Relaxed surfaces of TaS2ZrC2LiTi (R3m)

Miller indices refer to the conventional cell with roughly a = 3.3 Å, c = 34.2 Å. A slab's termination, or an adsorbate's site, needn't be the most stable one. Unless it was free, the lattice is the bulk crystal's, which may come from another functional.

A (0001) slab (4 C, 2 Li, 4 S, 2 Ta, 2 Ti and 2 Zr atoms), relaxed in r2SCAN with the first 11 atoms held:
16
Lattice="3.3147 0 0 0 5.7413 0 0 0 26.4296" pbc="T T F"
Li 0 1.953 6.775
S 1.657 0.915 7.879
S 0 3.868 7.912
Ti 0 0 9.463
Ti 1.657 2.871 9.463
C 0 1.914 10.547
C 1.657 4.784 10.547
Ta 1.657 0.957 11.8
Ta 0 3.828 11.8
C 0 0 13.059
C 1.657 2.871 13.059
Zr 0 1.919 14.294
Zr 1.657 4.776 14.32
S 0 3.778 16.03
S 1.657 1.005 16.057
Li 0 5.703 17.131

A (0001) slab with H added as an adsorbate (8 C, 1 H, 4 Li, 8 S, 4 Ta, 4 Ti and 4 Zr atoms), relaxed in r2SCAN with the first 22 atoms held:
33
Lattice="3.3147 5.7413 0 -3.3147 5.7413 0 0 0 26.4296" pbc="T T F"
Li 0 5.698 6.792
Li 0 11.44 6.792
S 0 3.784 7.906
S -1.657 6.746 7.865
S 1.657 6.746 7.865
S 0 9.525 7.906
Zr 0 1.914 9.622
Zr -1.657 4.784 9.622
Zr 1.657 4.784 9.622
Zr 0 7.655 9.622
C 0 0 10.87
C -1.657 2.871 10.87
C 1.657 2.871 10.87
C 0 5.741 10.87
Ta 0 3.828 12.13
Ta -1.657 6.698 12.13
Ta 1.657 6.698 12.13
Ta 0 9.569 12.13
C 0 1.914 13.383
C -1.657 4.784 13.383
C 1.657 4.784 13.383
C 0 7.655 13.383
Ti -3.309 5.749 14.427
Ti -0.006 5.749 14.427
Ti -1.657 8.576 14.407
Ti 1.657 8.587 14.428
S -1.657 6.677 16.035
S 1.657 6.677 16.021
S 0.026 3.914 16.135
S -0.026 9.655 16.135
H 1.657 3.892 16.237
Li -0.018 1.9 17.157
Li 0.018 7.642 17.157

A (0001) slab with H added as an adsorbate (8 C, 1 H, 4 Li, 8 S, 4 Ta, 4 Ti and 4 Zr atoms), relaxed in r2SCAN with the first 22 atoms held:
33
Lattice="3.3147 5.7413 0 -3.3147 5.7413 0 0 0 26.4296" pbc="T T F"
Li 0 5.698 6.792
Li 0 11.44 6.792
S 0 3.784 7.906
S -1.657 6.746 7.865
S 1.657 6.746 7.865
S 0 9.525 7.906
Zr 0 1.914 9.622
Zr -1.657 4.784 9.622
Zr 1.657 4.784 9.622
Zr 0 7.655 9.622
C 0 0 10.87
C -1.657 2.871 10.87
C 1.657 2.871 10.87
C 0 5.741 10.87
Ta 0 3.828 12.13
Ta -1.657 6.698 12.13
Ta 1.657 6.698 12.13
Ta 0 9.569 12.13
C 0 1.914 13.383
C -1.657 4.784 13.383
C 1.657 4.784 13.383
C 0 7.655 13.383
Ti 0.003 0.043 14.384
Ti -1.585 2.885 14.426
Ti -0.005 5.728 14.43
Ti 1.616 2.858 14.454
S 0.003 3.88 16.019
S -1.709 6.599 16.034
S 1.652 6.668 16.061
S -0.037 9.425 16.229
H 2.696 4.869 16.58
Li 0.003 1.984 17.122
Li -0.063 7.377 17.314

A (0001) slab with H added as an adsorbate (8 C, 1 H, 4 Li, 8 S, 4 Ta, 4 Ti and 4 Zr atoms), relaxed in r2SCAN with the first 22 atoms held:
33
Lattice="3.3147 5.7413 0 -3.3147 5.7413 0 0 0 26.4296" pbc="T T F"
Li 0 1.953 6.775
Li 0 7.695 6.775
S 0 3.868 7.912
S -1.657 6.656 7.879
S 1.657 6.656 7.879
S 0 9.609 7.912
Ti 0 0 9.463
Ti -1.657 2.871 9.463
Ti 1.657 2.871 9.463
Ti 0 5.741 9.463
C 0 1.914 10.547
C -1.657 4.784 10.547
C 1.657 4.784 10.547
C 0 7.655 10.547
Ta 0 3.828 11.8
Ta -1.657 6.698 11.8
Ta 1.657 6.698 11.8
Ta 0 9.569 11.8
C 0 0 13.059
C -1.657 2.871 13.059
C 1.657 2.871 13.059
C 0 5.741 13.059
Zr -0.008 1.912 14.268
Zr -1.664 4.796 14.272
Zr 1.675 4.792 14.263
Zr 0.001 7.66 14.275
S -1.67 6.749 16.037
S 1.646 6.702 16.043
S 0.035 9.514 16.07
S -0.064 3.717 16.307
H 1.329 3.722 16.385
Li -3.306 5.73 17.131
Li -0.04 5.829 17.188

A (0001) slab (8 C, 4 Li, 8 S, 4 Ta, 4 Ti and 4 Zr atoms), relaxed in HSE06+D4 with the first 22 atoms held:
32
Lattice="3.3147 5.7413 0 -3.3147 5.7413 0 0 0 26.4296" pbc="T T F"
Li 0 5.698 6.792
Li 0 11.44 6.792
S 0 3.784 7.906
S -1.657 6.746 7.865
S 1.657 6.746 7.865
S 0 9.525 7.906
Zr 0 1.914 9.622
Zr -1.657 4.784 9.622
Zr 1.657 4.784 9.622
Zr 0 7.655 9.622
C 0 0 10.87
C -1.657 2.871 10.87
C 1.657 2.871 10.87
C 0 5.741 10.87
Ta 0 3.828 12.13
Ta -1.657 6.698 12.13
Ta 1.657 6.698 12.13
Ta 0 9.569 12.13
C 0 1.914 13.383
C -1.657 4.784 13.383
C 1.657 4.784 13.383
C 0 7.655 13.383
Ti 0 5.724 14.422
Ti 0 11.466 14.422
Ti -1.657 2.89 14.458
Ti 1.657 2.89 14.458
S 0 3.87 15.981
S -1.657 6.655 15.993
S 1.657 6.655 15.993
S 0 9.611 15.981
Li 0 1.942 17.089
Li 0 7.683 17.089

A (0001) slab with H added as an adsorbate (8 C, 1 H, 4 Li, 8 S, 4 Ta, 4 Ti and 4 Zr atoms), relaxed in HSE06+D4 with the first 22 atoms held:
33
Lattice="3.3147 5.7413 0 -3.3147 5.7413 0 0 0 26.4296" pbc="T T F"
Li 0 5.698 6.792
Li 0 11.44 6.792
S 0 3.784 7.906
S -1.657 6.746 7.865
S 1.657 6.746 7.865
S 0 9.525 7.906
Zr 0 1.914 9.622
Zr -1.657 4.784 9.622
Zr 1.657 4.784 9.622
Zr 0 7.655 9.622
C 0 0 10.87
C -1.657 2.871 10.87
C 1.657 2.871 10.87
C 0 5.741 10.87
Ta 0 3.828 12.13
Ta -1.657 6.698 12.13
Ta 1.657 6.698 12.13
Ta 0 9.569 12.13
C 0 1.914 13.383
C -1.657 4.784 13.383
C 1.657 4.784 13.383
C 0 7.655 13.383
Ti 0.001 0.029 14.359
Ti -1.593 2.888 14.399
Ti 1.616 2.858 14.421
Ti -0.006 5.727 14.401
S 0.004 3.884 15.975
S -1.705 6.606 15.99
S 1.654 6.673 16.011
S -0.035 9.423 16.151
H 2.773 4.889 16.53
Li 0.004 1.989 17.056
Li -0.061 7.392 17.244

A (0001) slab with H added as an adsorbate (8 C, 1 H, 4 Li, 8 S, 4 Ta, 4 Ti and 4 Zr atoms), relaxed in HSE06+D4 with the first 22 atoms held:
33
Lattice="3.3147 5.7413 0 -3.3147 5.7413 0 0 0 26.4296" pbc="T T F"
Li 0 5.698 6.792
Li 0 11.44 6.792
S 0 3.784 7.906
S -1.657 6.746 7.865
S 1.657 6.746 7.865
S 0 9.525 7.906
Zr 0 1.914 9.622
Zr -1.657 4.784 9.622
Zr 1.657 4.784 9.622
Zr 0 7.655 9.622
C 0 0 10.87
C -1.657 2.871 10.87
C 1.657 2.871 10.87
C 0 5.741 10.87
Ta 0 3.828 12.13
Ta -1.657 6.698 12.13
Ta 1.657 6.698 12.13
Ta 0 9.569 12.13
C 0 1.914 13.383
C -1.657 4.784 13.383
C 1.657 4.784 13.383
C 0 7.655 13.383
Ti 0.005 0.008 14.398
Ti -0.005 5.749 14.398
Ti -1.657 8.581 14.382
Ti 1.657 8.591 14.403
S -1.657 6.677 15.988
S 1.657 6.677 15.976
S 0.024 3.916 16.086
S -0.024 9.657 16.086
H 1.657 3.881 16.182
Li -0.018 1.902 17.098
Li 0.018 7.643 17.098
